Relaxed structures from a DFT study of Al substituting for Ru at the Σ5 (210)[001] symmetric tilt grain boundary in CsCl-type RuAl

They can include metastable forms and reference structures, such as a clean host or a free molecule. Learned potentials proposed many of the starting structures, and made any amorphous part.

A periodic cell (Al103Ru101), relaxed in r2SCAN with the first 36 atoms held:
204
Lattice="8.9491 0 0 0 13.3405 0 0 0 23.1187" pbc="T T T"
Al 1.492 8.792 0.239
Al 4.475 8.792 0.239
Al 7.458 8.792 0.239
Ru 0 10.866 0.193
Ru 2.983 10.866 0.193
Ru 5.966 10.866 0.193
Al 1.492 2.019 0.323
Al 4.475 2.019 0.323
Al 7.458 2.019 0.323
Ru 0 4.009 0.529
Ru 2.983 4.009 0.529
Ru 5.966 4.009 0.529
Al 1.492 5.805 1.626
Al 4.475 5.805 1.626
Al 7.458 5.805 1.626
Al 1.492 12.457 1.63
Al 4.475 12.457 1.63
Al 7.458 12.457 1.63
Ru 0 7.885 1.984
Ru 2.983 7.885 1.984
Ru 5.966 7.885 1.984
Al 1.492 3.628 21.249
Al 4.475 3.628 21.249
Al 7.458 3.628 21.249
Ru 0 8.159 21.508
Ru 2.983 8.159 21.508
Ru 5.966 8.159 21.508
Ru 0 1.497 21.608
Ru 2.983 1.497 21.608
Ru 5.966 1.497 21.608
Al 1.492 12.789 22.153
Al 4.475 12.789 22.153
Al 7.458 12.789 22.153
Ru 1.492 6.187 22.344
Ru 4.475 6.187 22.344
Ru 7.458 6.187 22.344
Ru 0.001 1.171 2.055
Ru 2.983 1.171 2.055
Ru 5.966 1.172 2.055
Al 1.492 3.222 2.716
Al 4.475 3.223 2.717
Al 7.458 3.223 2.716
Al 1.492 9.858 2.742
Al 4.476 9.854 2.75
Al 7.457 9.854 2.75
Ru 0.001 5.172 3.47
Ru 2.983 5.172 3.47
Ru 5.966 5.175 3.472
Ru 0 11.799 3.457
Ru 2.984 11.799 3.457
Ru 5.966 11.8 3.458
Al 1.492 0.5 4.093
Al 4.474 0.5 4.092
Al 7.459 0.5 4.093
Al 1.492 7.204 4.064
Al 4.475 7.202 4.073
Al 7.458 7.202 4.073
Ru 0.001 2.5 4.712
Ru 2.983 2.5 4.712
Ru 5.967 2.497 4.713
Ru 0.006 9.168 4.734
Ru 2.978 9.168 4.734
Ru 5.967 9.165 4.739
Al 1.492 4.471 5.463
Al 4.47 4.474 5.457
Al 7.463 4.474 5.458
Al 1.492 11.126 5.503
Al 4.478 11.122 5.501
Al 7.455 11.123 5.501
Ru 0.01 6.513 6.072
Ru 2.973 6.513 6.071
Ru 5.966 6.511 6.086
Ru 5.966 13.146 6.074
Ru 2.986 13.151 6.071
Ru 8.948 13.151 6.072
Al 1.492 1.83 6.706
Al 4.472 1.831 6.709
Al 7.461 1.831 6.709
Al 4.447 8.5 6.724
Al 7.486 8.5 6.724
Al 1.492 8.511 6.762
Ru 0.007 3.81 7.446
Ru 2.977 3.81 7.446
Ru 5.966 3.812 7.442
Ru 5.967 10.405 7.529
Ru 2.995 10.453 7.507
Ru 8.938 10.453 7.508
Al 4.443 5.827 7.997
Al 7.49 5.827 7.997
Al 1.492 5.864 8.028
Al 1.492 12.487 8.028
Al 4.488 12.493 8.04
Al 7.444 12.493 8.039
Ru 0.007 1.155 8.726
Ru 2.977 1.156 8.726
Ru 5.966 1.178 8.731
Ru 5.966 7.784 8.803
Ru 3.043 7.828 8.851
Ru 8.89 7.829 8.852
Al 1.492 3.079 9.473
Al 4.422 3.063 9.462
Al 7.511 3.063 9.462
Al 1.493 9.762 9.524
Al 4.499 9.742 9.632
Al 7.433 9.741 9.633
Ru 5.967 5.063 9.916
Ru 0.009 5.173 10.014
Ru 2.975 5.172 10.013
Ru 0.004 11.833 10.046
Ru 2.979 11.834 10.047
Ru 5.966 11.843 10.068
Al 1.492 0.524 10.601
Al 4.471 0.53 10.592
Al 7.462 0.53 10.592
Al 1.493 7.2 10.671
Ru 4.654 7.065 10.819
Ru 7.279 7.065 10.82
Ru 5.966 2.432 11.75
Ru 0 2.423 11.753
Ru 2.982 2.423 11.753
Al 1.492 4.481 11.827
Al 4.478 4.488 11.803
Al 7.455 4.488 11.804
Ru 2.984 9.158 11.837
Ru 8.948 9.159 11.836
Al 1.492 11.21 11.86
Al 4.446 11.264 11.874
Al 7.487 11.263 11.874
Ru 5.966 9.311 12.042
Al 1.491 0.85 13.194
Al 4.47 0.846 13.188
Al 7.462 0.846 13.188
Al 1.491 7.513 13.211
Al 4.483 7.537 13.188
Al 7.449 7.537 13.188
Ru 2.99 5.437 13.542
Ru 8.943 5.437 13.542
Ru 5.966 5.466 13.504
Ru 0.014 12.123 13.598
Ru 2.968 12.124 13.598
Ru 5.966 12.137 13.579
Al 1.492 3.453 14.308
Al 4.483 3.455 14.301
Al 7.449 3.455 14.301
Al 1.492 10.099 14.294
Al 4.493 10.108 14.279
Al 7.439 10.108 14.279
Ru 2.984 1.516 15.023
Ru 5.966 1.515 15.016
Ru 8.947 1.516 15.022
Ru 2.987 8.166 15.013
Ru 5.966 8.163 15.026
Ru 8.945 8.167 15.013
Al 1.492 6.123 15.616
Al 4.478 6.123 15.613
Al 7.454 6.123 15.613
Al 4.478 12.822 15.646
Al 7.454 12.822 15.646
Al 1.491 12.825 15.66
Ru 0 4.156 16.278
Ru 2.984 4.156 16.278
Ru 5.966 4.159 16.275
Ru 2.988 10.836 16.262
Ru 5.966 10.837 16.273
Ru 8.944 10.836 16.263
Al 1.492 8.872 17.008
Al 4.474 8.871 17.014
Al 7.458 8.871 17.014
Al 1.492 2.217 17.079
Al 4.476 2.218 17.078
Al 7.456 2.218 17.078
Ru 2.985 0.196 17.636
Ru 5.966 0.195 17.634
Ru 8.947 0.196 17.636
Ru 0 6.828 17.606
Ru 2.984 6.828 17.606
Ru 5.966 6.825 17.609
Al 1.492 4.839 18.257
Al 4.473 4.838 18.258
Al 7.46 4.838 18.258
Al 1.492 11.513 18.256
Al 4.473 11.514 18.262
Al 7.459 11.514 18.262
Ru 0.002 9.537 18.998
Ru 2.982 9.537 18.999
Ru 5.967 9.538 19.001
Ru 0.001 2.935 19.109
Ru 2.983 2.935 19.109
Ru 5.967 2.937 19.11
Al 1.492 7.511 19.522
Al 4.475 7.512 19.524
Al 7.458 7.512 19.524
Al 1.492 0.854 19.595
Al 4.475 0.855 19.596
Al 7.457 0.854 19.596
Ru 0.001 12.17 20.285
Ru 2.983 12.17 20.285
Ru 5.966 12.17 20.286
Ru 5.966 5.549 20.363
Ru 0 5.551 20.361
Ru 2.984 5.551 20.361
Al 1.492 10.255 21.022
Al 4.474 10.255 21.022
Al 7.459 10.255 21.022

A periodic cell (Al103Ru101), relaxed in r2SCAN with the first 36 atoms held:
204
Lattice="8.9491 0 0 0 13.3405 0 0 0 23.1187" pbc="T T T"
Al 1.492 8.792 0.239
Al 4.475 8.792 0.239
Al 7.458 8.792 0.239
Ru 0 10.866 0.193
Ru 2.983 10.866 0.193
Ru 5.966 10.866 0.193
Al 1.492 2.019 0.323
Al 4.475 2.019 0.323
Al 7.458 2.019 0.323
Ru 0 4.009 0.529
Ru 2.983 4.009 0.529
Ru 5.966 4.009 0.529
Al 1.492 5.805 1.626
Al 4.475 5.805 1.626
Al 7.458 5.805 1.626
Al 1.492 12.457 1.63
Al 4.475 12.457 1.63
Al 7.458 12.457 1.63
Ru 0 7.885 1.984
Ru 2.983 7.885 1.984
Ru 5.966 7.885 1.984
Al 1.492 3.628 21.249
Al 4.475 3.628 21.249
Al 7.458 3.628 21.249
Ru 0 8.159 21.508
Ru 2.983 8.159 21.508
Ru 5.966 8.159 21.508
Ru 0 1.497 21.608
Ru 2.983 1.497 21.608
Ru 5.966 1.497 21.608
Al 1.492 12.789 22.153
Al 4.475 12.789 22.153
Al 7.458 12.789 22.153
Ru 1.492 6.187 22.344
Ru 4.475 6.187 22.344
Ru 7.458 6.187 22.344
Ru 0 1.168 2.052
Ru 2.984 1.17 2.055
Ru 5.966 1.17 2.055
Al 1.487 3.222 2.717
Al 4.475 3.221 2.716
Al 7.462 3.222 2.717
Al 1.486 9.87 2.722
Al 4.475 9.884 2.688
Al 7.463 9.869 2.722
Ru 0.001 5.179 3.474
Ru 2.98 5.167 3.463
Ru 5.97 5.167 3.464
Ru 0 11.805 3.461
Ru 2.982 11.804 3.46
Ru 5.967 11.804 3.46
Al 1.49 0.494 4.098
Al 4.475 0.492 4.103
Al 7.459 0.494 4.097
Al 1.491 7.199 4.07
Al 4.475 7.193 4.055
Al 7.458 7.199 4.07
Ru 0 2.492 4.709
Ru 2.98 2.49 4.708
Ru 5.969 2.49 4.709
Ru 0.001 9.17 4.71
Ru 3.005 9.185 4.677
Ru 5.945 9.184 4.677
Al 4.474 4.456 5.438
Al 1.486 4.465 5.456
Al 7.463 4.465 5.456
Al 1.491 11.11 5.516
Al 4.475 11.125 5.52
Al 7.458 11.11 5.515
Ru 2.991 6.503 6.056
Ru 5.957 6.502 6.056
Ru 0 13.128 6.085
Ru 2.974 13.13 6.086
Ru 5.975 13.13 6.086
Ru 0 6.552 6.162
Al 1.575 8.531 6.595
Al 7.373 8.53 6.594
Al 1.488 1.814 6.703
Al 4.474 1.792 6.691
Al 7.461 1.814 6.703
Al 4.474 8.5 6.68
Ru -0.001 3.784 7.44
Ru 3.007 3.772 7.433
Ru 5.941 3.772 7.433
Ru 2.988 10.402 7.549
Ru 5.961 10.402 7.548
Ru -0.001 10.293 7.594
Al 1.56 5.73 7.963
Al 7.389 5.73 7.962
Al 4.474 5.809 7.986
Al 4.474 12.489 8.045
Al 1.484 12.466 8.05
Al 7.465 12.467 8.051
Al 8.948 7.833 8.631
Ru 0 1.166 8.735
Ru 2.983 1.176 8.731
Ru 5.965 1.176 8.731
Ru 2.979 7.8 8.789
Ru 5.97 7.8 8.787
Al 1.503 3.1 9.463
Al 4.474 3.12 9.482
Al 7.446 3.099 9.463
Al 4.475 9.748 9.678
Al 1.54 9.77 9.711
Al 7.409 9.77 9.712
Ru 0 5.201 9.938
Ru 2.97 5.225 9.985
Ru 5.98 5.226 9.983
Ru 0 11.835 10.063
Ru 2.989 11.866 10.068
Ru 5.96 11.866 10.069
Al 1.492 0.565 10.598
Al 4.475 0.582 10.602
Al 7.457 0.565 10.598
Ru 1.327 7.273 10.709
Ru 7.617 7.273 10.71
Ru 4.473 7.212 10.77
Ru 2.979 2.493 11.776
Ru 5.968 2.493 11.777
Ru 8.948 2.476 11.759
Al 1.477 4.572 11.807
Al 4.475 4.572 11.81
Al 7.471 4.572 11.807
Al 1.49 11.337 11.9
Al 4.474 11.33 11.9
Al 7.459 11.338 11.901
Ru 0 9.302 12.083
Ru 2.98 9.342 12.096
Ru 5.968 9.342 12.097
Al 1.488 0.875 13.195
Al 4.474 0.874 13.196
Al 7.46 0.874 13.195
Al 1.52 7.502 13.155
Al 4.474 7.52 13.179
Al 7.429 7.502 13.155
Ru 2.986 5.436 13.566
Ru 5.963 5.436 13.567
Ru 0 5.452 13.562
Ru -0.001 12.164 13.632
Ru 2.982 12.168 13.627
Ru 5.966 12.168 13.627
Al 1.493 3.464 14.291
Al 4.474 3.458 14.289
Al 7.455 3.463 14.29
Al 1.496 10.11 14.283
Al 4.474 10.111 14.278
Al 7.452 10.11 14.283
Ru 2.981 1.534 15.029
Ru 5.966 1.533 15.029
Ru 8.948 1.535 15.03
Ru 0 8.162 14.999
Ru 2.982 8.161 15.017
Ru 5.967 8.16 15.017
Al 1.492 6.139 15.624
Al 4.474 6.135 15.628
Al 7.457 6.139 15.624
Al 1.493 12.841 15.667
Al 4.474 12.84 15.666
Al 7.455 12.841 15.667
Ru 0 4.165 16.28
Ru 2.983 4.163 16.282
Ru 5.966 4.162 16.282
Ru 0 10.841 16.267
Ru 2.984 10.841 16.271
Ru 5.965 10.841 16.271
Al 1.488 8.868 17
Al 4.475 8.87 17.004
Al 7.461 8.868 17
Al 1.492 2.226 17.085
Al 4.474 2.225 17.085
Al 7.457 2.226 17.085
Ru 0 0.202 17.642
Ru 2.983 0.201 17.644
Ru 5.965 0.201 17.644
Ru 0 6.828 17.611
Ru 2.984 6.829 17.617
Ru 5.966 6.829 17.617
Al 1.492 4.839 18.26
Al 4.475 4.839 18.261
Al 7.458 4.839 18.26
Al 1.491 11.516 18.261
Al 4.474 11.515 18.263
Al 7.458 11.516 18.261
Ru 0.001 9.538 18.995
Ru 2.982 9.538 18.995
Ru 5.967 9.538 18.995
Ru 0 2.939 19.111
Ru 2.983 2.939 19.114
Ru 5.966 2.94 19.114
Al 1.491 7.516 19.527
Al 4.475 7.517 19.529
Al 7.459 7.516 19.527
Al 1.491 0.857 19.6
Al 4.475 0.857 19.601
Al 7.458 0.857 19.6
Ru 0 12.171 20.286
Ru 2.983 12.17 20.287
Ru 5.966 12.17 20.287
Ru 0 5.552 20.362
Ru 2.983 5.551 20.364
Ru 5.966 5.55 20.364
Al 1.491 10.254 21.017
Al 4.475 10.253 21.017
Al 7.459 10.254 21.017

A periodic cell (Al103Ru101), relaxed in r2SCAN with the first 36 atoms held:
204
Lattice="8.9491 0 0 0 13.3405 0 0 0 23.1187" pbc="T T T"
Al 1.492 8.792 0.239
Al 4.475 8.792 0.239
Al 7.458 8.792 0.239
Ru 0 10.866 0.193
Ru 2.983 10.866 0.193
Ru 5.966 10.866 0.193
Al 1.492 2.019 0.323
Al 4.475 2.019 0.323
Al 7.458 2.019 0.323
Ru 0 4.009 0.529
Ru 2.983 4.009 0.529
Ru 5.966 4.009 0.529
Al 1.492 5.805 1.626
Al 4.475 5.805 1.626
Al 7.458 5.805 1.626
Al 1.492 12.457 1.63
Al 4.475 12.457 1.63
Al 7.458 12.457 1.63
Ru 0 7.885 1.984
Ru 2.983 7.885 1.984
Ru 5.966 7.885 1.984
Al 1.492 3.628 21.249
Al 4.475 3.628 21.249
Al 7.458 3.628 21.249
Ru 0 8.159 21.508
Ru 2.983 8.159 21.508
Ru 5.966 8.159 21.508
Ru 0 1.497 21.608
Ru 2.983 1.497 21.608
Ru 5.966 1.497 21.608
Al 1.492 12.789 22.153
Al 4.475 12.789 22.153
Al 7.458 12.789 22.153
Ru 1.492 6.187 22.344
Ru 4.475 6.187 22.344
Ru 7.458 6.187 22.344
Ru 0 1.175 2.061
Ru 2.984 1.167 2.053
Ru 5.966 1.167 2.053
Al 1.49 3.219 2.717
Al 4.475 3.217 2.72
Al 7.459 3.219 2.717
Al 1.493 9.861 2.74
Al 4.475 9.861 2.742
Al 7.457 9.861 2.74
Ru 0.001 5.164 3.465
Ru 2.982 5.167 3.466
Ru 5.968 5.167 3.466
Ru 0 11.799 3.461
Ru 2.984 11.798 3.462
Ru 5.966 11.798 3.462
Al 4.474 7.221 4.022
Al 1.489 0.493 4.098
Al 4.475 0.495 4.096
Al 7.46 0.493 4.098
Al 1.484 7.207 4.051
Al 7.466 7.207 4.051
Ru 0 2.494 4.726
Ru 2.973 2.487 4.71
Ru 5.978 2.487 4.71
Ru 0.001 9.173 4.724
Ru 2.981 9.171 4.73
Ru 5.968 9.171 4.73
Al 4.474 4.439 5.441
Al 1.485 4.46 5.464
Al 7.465 4.461 5.463
Al 1.489 11.113 5.519
Al 4.474 11.111 5.52
Al 7.461 11.113 5.518
Ru 0.001 6.514 6.046
Ru 3.01 6.516 6.008
Ru 5.938 6.516 6.007
Ru 0.001 13.139 6.082
Ru 2.979 13.134 6.077
Ru 5.97 13.134 6.077
Al 1.484 1.83 6.721
Al 4.474 1.809 6.694
Al 7.466 1.829 6.721
Al 1.492 8.49 6.718
Al 4.473 8.497 6.728
Al 7.459 8.49 6.714
Ru 2.991 3.785 7.438
Ru 5.958 3.785 7.436
Ru 0 10.394 7.535
Ru 2.979 10.392 7.544
Ru 5.971 10.39 7.544
Ru -0.001 3.884 7.578
Al 4.474 5.826 7.948
Al 1.581 5.88 7.873
Al 7.367 5.88 7.868
Al 1.484 12.467 8.036
Al 4.475 12.454 8.027
Al 7.465 12.467 8.036
Ru 2.991 1.127 8.717
Ru 5.957 1.127 8.718
Ru 0 1.163 8.744
Ru -0.001 7.761 8.841
Ru 5.964 7.764 8.845
Ru 2.986 7.761 8.853
Al 1.532 3.007 9.482
Al 4.475 3.042 9.454
Al 7.419 3.005 9.482
Al 1.485 9.699 9.668
Al 4.474 9.689 9.671
Al 7.465 9.7 9.667
Al 8.943 5.254 9.813
Ru 2.973 5.131 9.925
Ru 5.984 5.128 9.921
Ru 2.985 11.812 10.043
Ru 5.964 11.811 10.043
Ru 0 11.822 10.052
Al 1.501 0.507 10.597
Al 4.475 0.511 10.595
Al 7.448 0.507 10.597
Ru 1.487 7.062 10.843
Ru 4.486 7.084 10.827
Ru 7.452 7.074 10.842
Ru 2.981 2.442 11.723
Ru 5.967 2.441 11.722
Ru 0 2.459 11.726
Al 1.513 4.516 11.825
Al 4.477 4.529 11.793
Al 7.435 4.516 11.828
Al 1.497 11.297 11.878
Al 4.475 11.29 11.878
Al 7.452 11.297 11.878
Ru 2.973 9.287 12.043
Ru 5.976 9.287 12.046
Ru -0.001 9.307 12.062
Al 1.487 0.875 13.193
Al 4.474 0.872 13.19
Al 7.461 0.876 13.194
Al 1.484 7.529 13.21
Al 4.474 7.537 13.199
Al 7.466 7.528 13.212
Ru 0.001 5.444 13.539
Ru 2.988 5.455 13.55
Ru 5.961 5.457 13.551
Ru 0 12.162 13.596
Ru 2.985 12.156 13.603
Ru 5.964 12.156 13.603
Al 1.493 3.475 14.321
Al 4.475 3.476 14.312
Al 7.457 3.475 14.323
Al 1.49 10.114 14.276
Al 4.475 10.113 14.275
Al 7.459 10.114 14.276
Ru 0 1.534 15.032
Ru 2.983 1.531 15.023
Ru 5.965 1.531 15.023
Ru 0.001 8.171 15.037
Ru 2.983 8.173 15.033
Ru 5.966 8.173 15.033
Al 1.493 6.13 15.625
Al 4.474 6.134 15.627
Al 7.457 6.131 15.626
Al 1.491 12.835 15.651
Al 4.474 12.836 15.653
Al 7.459 12.835 15.651
Ru 0.001 4.162 16.292
Ru 2.985 4.165 16.291
Ru 5.965 4.165 16.291
Ru 0 10.844 16.266
Ru 2.983 10.845 16.266
Ru 5.966 10.845 16.266
Al 1.493 8.879 17.018
Al 4.475 8.878 17.017
Al 7.457 8.878 17.018
Al 1.494 2.224 17.087
Al 4.475 2.224 17.084
Al 7.455 2.225 17.087
Ru 0 0.2 17.639
Ru 2.983 0.2 17.637
Ru 5.966 0.201 17.637
Ru 0.001 6.83 17.616
Ru 2.983 6.831 17.617
Ru 5.967 6.831 17.616
Al 1.493 4.841 18.268
Al 4.475 4.842 18.268
Al 7.458 4.841 18.267
Al 1.492 11.518 18.26
Al 4.475 11.518 18.26
Al 7.457 11.518 18.26
Ru 0.001 9.543 19.002
Ru 2.984 9.543 19.003
Ru 5.966 9.543 19.003
Ru 0.001 2.937 19.116
Ru 2.984 2.937 19.115
Ru 5.966 2.937 19.116
Al 1.491 7.517 19.528
Al 4.475 7.517 19.528
Al 7.458 7.517 19.528
Al 1.492 0.855 19.598
Al 4.475 0.854 19.597
Al 7.458 0.855 19.598
Ru 0 12.171 20.286
Ru 2.983 12.172 20.286
Ru 5.967 12.171 20.286
Ru 0 5.551 20.366
Ru 2.983 5.552 20.365
Ru 5.966 5.552 20.365
Al 1.492 10.256 21.024
Al 4.475 10.257 21.024
Al 7.458 10.256 21.024

A periodic cell (Al103Ru101), relaxed in r2SCAN with the first 36 atoms held:
204
Lattice="8.9491 0 0 0 13.3405 0 0 0 23.1187" pbc="T T T"
Al 1.492 8.792 0.239
Al 4.475 8.792 0.239
Al 7.458 8.792 0.239
Ru 0 10.866 0.193
Ru 2.983 10.866 0.193
Ru 5.966 10.866 0.193
Al 1.492 2.019 0.323
Al 4.475 2.019 0.323
Al 7.458 2.019 0.323
Ru 0 4.009 0.529
Ru 2.983 4.009 0.529
Ru 5.966 4.009 0.529
Al 1.492 5.805 1.626
Al 4.475 5.805 1.626
Al 7.458 5.805 1.626
Al 1.492 12.457 1.63
Al 4.475 12.457 1.63
Al 7.458 12.457 1.63
Ru 0 7.885 1.984
Ru 2.983 7.885 1.984
Ru 5.966 7.885 1.984
Al 1.492 3.628 21.249
Al 4.475 3.628 21.249
Al 7.458 3.628 21.249
Ru 0 8.159 21.508
Ru 2.983 8.159 21.508
Ru 5.966 8.159 21.508
Ru 0 1.497 21.608
Ru 2.983 1.497 21.608
Ru 5.966 1.497 21.608
Al 1.492 12.789 22.153
Al 4.475 12.789 22.153
Al 7.458 12.789 22.153
Ru 1.492 6.187 22.344
Ru 4.475 6.187 22.344
Ru 7.458 6.187 22.344
Ru 0 1.167 2.05
Ru 2.983 1.167 2.05
Ru 5.967 1.167 2.05
Al 1.491 3.218 2.713
Al 4.475 3.218 2.712
Al 7.458 3.219 2.712
Al 1.491 9.856 2.739
Al 4.475 9.856 2.74
Al 7.459 9.856 2.739
Ru 2.982 11.796 3.45
Ru 5.968 11.796 3.45
Ru 0 5.167 3.465
Ru 2.983 5.164 3.465
Ru 5.966 5.164 3.465
Ru 0.001 11.794 3.453
Al 1.491 0.49 4.092
Al 4.475 0.491 4.09
Al 7.459 0.49 4.092
Al 1.492 7.199 4.057
Al 4.475 7.198 4.059
Al 7.458 7.199 4.057
Ru 0 2.487 4.703
Ru 2.984 2.488 4.703
Ru 5.966 2.487 4.703
Ru 0.001 9.161 4.723
Ru 2.981 9.16 4.722
Ru 5.969 9.16 4.722
Al 1.487 4.455 5.449
Al 4.475 4.455 5.45
Al 7.461 4.455 5.449
Al 1.493 11.113 5.495
Al 4.475 11.119 5.473
Al 7.457 11.113 5.495
Ru 0 6.508 6.054
Ru 2.979 6.498 6.051
Ru 5.969 6.499 6.052
Ru 0.001 13.133 6.073
Ru 2.986 13.134 6.07
Ru 5.965 13.134 6.07
Al 1.49 1.81 6.697
Al 4.475 1.813 6.7
Al 7.459 1.81 6.697
Al 1.492 8.488 6.722
Al 4.474 8.474 6.707
Al 7.458 8.489 6.723
Ru 0 3.786 7.438
Ru 2.978 3.786 7.435
Ru 5.971 3.786 7.435
Ru 0.001 10.414 7.496
Ru 3.013 10.413 7.489
Ru 5.937 10.413 7.489
Al 1.484 5.824 7.967
Al 4.475 5.807 7.957
Al 7.465 5.825 7.967
Al 1.503 12.463 8.028
Al 4.476 12.477 8.043
Al 7.447 12.463 8.028
Ru 0.001 1.137 8.722
Ru 2.98 1.146 8.72
Ru 5.97 1.146 8.721
Ru 3 7.761 8.827
Ru 5.948 7.762 8.827
Ru -0.001 7.792 8.868
Al 4.475 3.052 9.448
Al 1.486 3.05 9.456
Al 7.464 3.05 9.456
Al 1.583 9.758 9.475
Al 7.367 9.759 9.475
Al 4.475 9.712 9.651
Ru 2.981 5.139 9.929
Ru 5.969 5.139 9.929
Ru 0.001 5.151 9.944
Ru 0.001 11.766 10.043
Ru 2.98 11.829 10.066
Ru 5.97 11.829 10.067
Al 1.485 0.522 10.591
Al 4.475 0.53 10.591
Al 7.466 0.521 10.591
Ru 1.525 7.073 10.842
Ru 4.473 7.072 10.801
Ru 7.423 7.073 10.842
Al 0 9.055 11.589
Ru 0 2.449 11.732
Ru 2.983 2.444 11.737
Ru 5.965 2.445 11.737
Al 1.493 4.511 11.801
Al 4.475 4.51 11.789
Al 7.457 4.512 11.801
Al 1.459 11.329 11.897
Al 4.475 11.293 11.887
Al 7.491 11.329 11.897
Ru 2.903 9.335 12.068
Ru 6.046 9.334 12.065
Al 1.49 0.89 13.193
Al 4.475 0.869 13.19
Al 7.458 0.89 13.192
Al 1.506 7.484 13.241
Al 7.442 7.484 13.241
Al 4.475 7.552 13.175
Ru 0 5.444 13.549
Ru 2.991 5.442 13.538
Ru 5.958 5.442 13.538
Ru 2.972 12.16 13.603
Ru 5.977 12.159 13.602
Ru 0 12.197 13.652
Al 1.497 3.479 14.315
Al 4.475 3.471 14.308
Al 7.452 3.479 14.315
Al 1.522 10.135 14.316
Al 4.474 10.128 14.296
Al 7.426 10.135 14.316
Ru 2.984 1.537 15.024
Ru 5.965 1.537 15.024
Ru -0.001 1.553 15.039
Ru 2.982 8.176 15.026
Ru 5.966 8.175 15.026
Ru -0.001 8.181 15.06
Al 1.499 6.124 15.63
Al 4.475 6.137 15.618
Al 7.45 6.123 15.63
Al 1.504 12.848 15.674
Al 4.474 12.845 15.652
Al 7.444 12.848 15.674
Ru 0 4.166 16.293
Ru 2.988 4.166 16.291
Ru 5.962 4.166 16.291
Ru 0 10.836 16.254
Ru 2.994 10.855 16.287
Ru 5.955 10.855 16.287
Al 1.512 8.884 17.029
Al 4.475 8.875 17.019
Al 7.438 8.884 17.029
Al 1.497 2.227 17.089
Al 4.475 2.224 17.086
Al 7.452 2.226 17.09
Ru 0 0.207 17.642
Ru 2.986 0.204 17.646
Ru 5.963 0.204 17.646
Ru 0 6.828 17.619
Ru 2.984 6.829 17.618
Ru 5.966 6.829 17.618
Al 1.492 4.842 18.268
Al 4.475 4.843 18.27
Al 7.458 4.842 18.267
Al 1.487 11.52 18.262
Al 4.474 11.524 18.277
Al 7.462 11.52 18.262
Ru 0 9.54 19.003
Ru 2.985 9.544 19.009
Ru 5.964 9.545 19.009
Ru 0 2.938 19.116
Ru 2.985 2.939 19.117
Ru 5.965 2.939 19.117
Al 1.493 7.518 19.528
Al 4.475 7.516 19.529
Al 7.456 7.518 19.528
Al 1.492 0.857 19.6
Al 4.474 0.857 19.603
Al 7.457 0.857 19.6
Ru 0 12.173 20.288
Ru 2.982 12.172 20.29
Ru 5.968 12.173 20.29
Ru 0 5.558 20.361
Ru 2.983 5.552 20.366
Ru 5.966 5.552 20.366
Al 1.49 10.257 21.025
Al 4.475 10.259 21.03
Al 7.46 10.257 21.025
